Relaxed structures: P63/m Nb3Se4(10-10) on P-31m CdAs2O6(10-10)

2 cells of Nb3Se4(10-10) on 3 of CdAs2O6(10-10), with [0001] along [1-21-3]; the film is strained by +2.5% and −1.0% in the plane and −0.2% along its normal. The learned potential PET-MAD placed the film on the substrate, for up to three pairs of terminations. DFT then relaxed up to 6 Å on each side of the interface, with the rest of the substrate held and the rest of the film rigid, and the same atoms of each slab alone.

The interface (30 As, 15 Cd, 24 Nb, 90 O and 32 Se atoms), relaxed in r2SCAN+rVV10:
191
Lattice="4.8442 4.8772 0 -9.6884 4.8772 0 0 0 51.84" pbc="T T F"
O -1.245 1.444 6.704
O -3.585 3.412 6.686
O 1.259 3.412 6.686
O -6.089 6.321 6.704
O -1.245 6.322 6.704
O -3.585 8.289 6.686
As -2.419 2.431 7.306
As -7.263 7.308 7.306
As -2.419 7.308 7.306
Cd -4.846 4.877 8.307
Cd -0.002 4.877 8.307
Cd 4.842 4.877 8.307
O -6.566 3.436 8.63
O -1.722 3.436 8.63
O 3.122 3.436 8.63
O -7.968 6.314 8.632
O -3.124 6.314 8.632
O 1.72 6.314 8.632
As -2.422 2.437 10.04
As 2.422 2.437 10.04
As -2.422 7.314 10.04
O -0.917 1.403 10.152
O -3.928 3.471 10.151
O 0.917 3.471 10.151
O -5.762 6.28 10.152
O -0.917 6.28 10.152
O -3.928 8.349 10.151
O -6.357 3.456 11.236
O -1.513 3.456 11.236
O 3.331 3.456 11.236
O -8.175 6.298 11.238
O -3.33 6.298 11.238
O 1.514 6.298 11.238
As 0 2.437 11.376
As -4.844 7.315 11.376
As 0 7.315 11.376
O -0.602 1.415 12.778
O -4.242 3.462 12.778
O 0.602 3.462 12.778
Cd -7.266 4.877 12.778
Cd -2.422 4.877 12.778
Cd 2.422 4.877 12.778
O -5.447 6.293 12.778
O -0.602 6.293 12.778
O -4.242 8.339 12.778
As -4.844 2.439 14.177
As 0 2.439 14.177
As -4.844 7.316 14.177
O -6.356 3.462 14.354
O -1.512 3.462 14.354
O 3.332 3.462 14.354
O -8.176 6.293 14.354
O -3.332 6.293 14.354
O 1.512 6.293 14.354
O -0.91 1.415 15.397
O -3.934 3.462 15.397
O 0.91 3.462 15.397
O -5.754 6.293 15.397
O -0.91 6.293 15.397
O -3.934 8.339 15.397
As -2.422 2.439 15.575
As 2.422 2.439 15.575
As -2.422 7.316 15.575
Cd 0 0 16.973
O -6.664 3.462 16.973
O -1.82 3.462 16.973
O 3.025 3.462 16.973
Cd -4.844 4.877 16.973
Cd 0 4.877 16.973
O -7.869 6.293 16.973
O -3.025 6.293 16.973
O 1.82 6.293 16.973
As -2.422 2.439 18.372
As 2.422 2.439 18.372
As -2.422 7.316 18.372
O -0.91 1.415 18.549
O -3.934 3.462 18.549
O 0.91 3.462 18.549
O -5.754 6.293 18.549
O -0.91 6.293 18.549
O -3.934 8.339 18.549
O -6.356 3.462 19.593
O -1.512 3.462 19.593
O 3.332 3.462 19.593
O -8.176 6.293 19.593
O -3.332 6.293 19.593
O 1.512 6.293 19.593
As -4.844 2.439 19.77
As 0 2.439 19.77
As -4.844 7.316 19.77
O -0.602 1.415 21.169
O -4.242 3.462 21.169
O 0.602 3.462 21.169
Cd -7.266 4.877 21.169
Cd -2.422 4.877 21.169
Cd 2.422 4.877 21.169
O -5.447 6.293 21.169
O -0.602 6.293 21.169
O -4.242 8.339 21.169
As -4.854 2.45 22.56
As -0.007 2.42 22.558
As -4.832 7.315 22.56
O 3.326 3.439 22.749
O -8.186 6.276 22.727
O 1.496 6.306 22.738
O -6.354 3.46 22.755
O -1.502 3.464 22.758
O -3.319 6.293 22.756
O -5.75 6.243 23.728
O -0.927 1.398 23.765
O 0.937 3.415 23.801
O -3.935 3.463 23.807
O -0.922 6.304 23.797
O -3.942 8.34 23.787
As -2.428 2.428 23.982
As -7.247 7.255 23.953
As -2.434 7.329 23.997
Cd -0.02 4.83 25.15
Cd -4.834 4.894 25.288
O -7.849 6.195 25.324
O 1.741 6.252 25.336
O 3.118 3.31 25.382
O -1.783 3.432 25.377
O -6.622 3.459 25.373
Cd 4.771 4.909 25.39
O -3.059 6.331 25.41
As -6.963 6.991 26.697
As -2.246 2.232 26.823
As -2.726 7.579 26.793
O -4.08 8.51 26.94
O -0.87 1.34 26.952
O -5.723 5.92 27.037
O 1.833 2.837 27.823
O -5.002 2.87 28.167
O -2.661 5.116 28.183
Nb -3.901 4.066 29.179
Nb -1.464 6.513 29.167
Se 0.257 4.779 29.646
Se -2.264 2.442 30.002
Se -5.989 3.721 30.799
Se -3.549 6.157 30.787
Nb -1.547 4.55 31.483
Nb 0.462 6.596 31.469
Se -0.06 2.679 32.743
Se 2.324 5.085 32.743
Se -3.452 3.625 33.212
Se -6.312 6.491 33.261
Se -3.882 8.923 33.263
Se -1.103 6.132 33.404
Nb -6.163 3.936 33.607
Nb -3.761 6.358 33.608
Nb -0.832 0.985 34.531
Nb 1.598 3.418 34.565
Nb -1.241 3.827 34.767
Nb 1.181 6.266 34.767
Nb -5.603 5.802 35.688
Nb -3.181 8.24 35.688
Se -5.466 3.239 36.033
Se -3.044 5.678 36.033
Se -8.296 6.078 36.066
Se -5.874 8.517 36.066
Se -1.99 2.144 36.579
Se 0.432 4.583 36.579
Nb -0.299 0.45 38.056
Nb 2.123 2.889 38.056
Se -5.734 5.965 38.469
Se -3.312 8.404 38.469
Se 0.017 2.557 39.515
Se 2.439 4.995 39.515
Nb -7.836 5.634 39.932
Nb -5.414 8.072 39.932
Se -6.2 3.974 41.505
Se -3.778 6.412 41.505
Se -2.756 2.928 41.783
Se -0.333 5.367 41.783
Se -9.593 4.954 41.911
Se -7.171 7.393 41.911
Nb -0.18 2.788 42.209
Nb 2.242 5.227 42.209
Nb -4.527 4.728 43.323
Nb -2.105 7.166 43.323
Nb -7.399 5.186 43.452
Nb -4.977 7.624 43.452
Nb -2.152 2.345 44.171
Nb 0.27 4.784 44.171
Se 0.373 2.252 44.729
Se 2.795 4.691 44.729
Se -4.725 2.487 44.9
Se -2.303 4.926 44.9
Se -5.743 5.959 45.245
Se -3.321 8.398 45.245

The strained slab of P63/m Nb3Se4(10-10) alone (24 Nb and 32 Se atoms), relaxed in r2SCAN+rVV10:
56
Lattice="4.8442 4.8772 0 -9.6884 4.8772 0 0 0 28.8" pbc="T T F"
Nb -3.839 3.981 6.504
Nb -1.418 6.42 6.504
Se -2.079 2.227 6.658
Se 0.343 4.665 6.658
Se -6.035 3.743 7.804
Se -3.613 6.181 7.804
Nb -1.747 4.319 8.183
Nb 0.675 6.757 8.183
Se -0.076 2.634 9.732
Se 2.345 5.073 9.732
Se -3.44 3.583 10.227
Se -1.018 6.021 10.227
Se -6.271 6.424 10.28
Se -3.85 8.863 10.28
Nb -6.126 3.851 10.626
Nb -3.704 6.29 10.626
Nb -0.814 0.94 11.544
Nb 1.609 3.379 11.544
Nb -1.22 3.775 11.777
Nb 1.202 6.213 11.777
Nb -5.582 5.749 12.697
Nb -3.16 8.187 12.697
Se -5.444 3.186 13.043
Se -3.022 5.625 13.043
Se -8.275 6.025 13.076
Se -5.853 8.464 13.076
Se -1.969 2.092 13.588
Se 0.453 4.53 13.588
Nb -0.277 0.397 15.066
Nb 2.145 2.836 15.066
Se -5.713 5.912 15.478
Se -3.291 8.351 15.478
Se 0.038 2.504 16.525
Se 2.46 4.943 16.525
Nb -7.815 5.581 16.941
Nb -5.393 8.02 16.941
Se -6.178 3.921 18.514
Se -3.756 6.36 18.514
Se -2.734 2.875 18.793
Se -0.312 5.314 18.793
Se -9.572 4.901 18.921
Se -7.149 7.34 18.921
Nb -0.159 2.735 19.219
Nb 2.263 5.174 19.219
Nb -4.506 4.675 20.332
Nb -2.084 7.114 20.332
Nb -7.378 5.133 20.461
Nb -4.956 7.572 20.461
Nb -2.131 2.293 21.181
Nb 0.291 4.731 21.181
Se 0.394 2.2 21.739
Se 2.816 4.638 21.739
Se -4.703 2.435 21.909
Se -2.281 4.873 21.909
Se -5.721 5.906 22.254
Se -3.299 8.345 22.254

The strained slab of P63/m Nb3Se4(10-10) alone (24 Nb and 32 Se atoms), relaxed in r2SCAN+rVV10:
56
Lattice="4.8442 4.8772 0 -9.6884 4.8772 0 0 0 28.8" pbc="T T F"
Se -2.449 2.501 6.547
Se -0.027 4.94 6.547
Se -5.844 3.489 6.861
Se -3.422 5.927 6.861
Se 1.163 1.295 7.068
Se 3.585 3.733 7.068
Nb -5.977 6.06 7.596
Nb -3.555 8.498 7.596
Nb -0.728 3.203 8.336
Nb 1.694 5.642 8.336
Nb -3.659 3.723 8.459
Nb -1.237 6.161 8.459
Nb -7.952 5.606 9.575
Nb -5.53 8.045 9.575
Se -0.969 1.012 9.878
Se 1.454 3.451 9.878
Se -5.373 5.462 10
Se -2.951 7.901 10
Se -1.922 4.411 10.276
Se 0.5 6.849 10.276
Nb -0.305 2.772 11.861
Nb 2.117 5.211 11.861
Se -8.163 5.849 12.274
Se -5.741 8.287 12.274
Se -2.412 2.441 13.321
Se 0.01 4.879 13.321
Nb -0.576 0.64 13.737
Nb 1.846 3.079 13.737
Se -6.146 6.254 15.215
Se -3.724 8.692 15.215
Se 0.156 2.324 15.724
Se 2.578 4.763 15.724
Se -5.093 2.724 15.759
Se -2.671 5.163 15.759
Nb -2.534 2.602 16.104
Nb -0.112 5.041 16.104
Nb -6.899 4.575 17.023
Nb -4.477 7.013 17.023
Nb -0.028 0.084 17.259
Nb 2.394 2.523 17.259
Nb -1.974 4.483 18.17
Nb 0.448 6.921 18.17
Se -1.835 1.919 18.519
Se 0.587 4.357 18.519
Se -4.663 4.754 18.555
Se -2.241 7.193 18.555
Se -8.043 5.719 19.07
Se -5.621 8.158 19.07
Nb -6.371 4.035 20.552
Nb -3.949 6.473 20.552
Se -2.08 4.601 20.969
Se 0.342 7.04 20.969
Se -6.041 6.128 22.099
Se -3.619 8.566 22.099
Nb -4.293 4.38 22.253
Nb -1.871 6.819 22.253
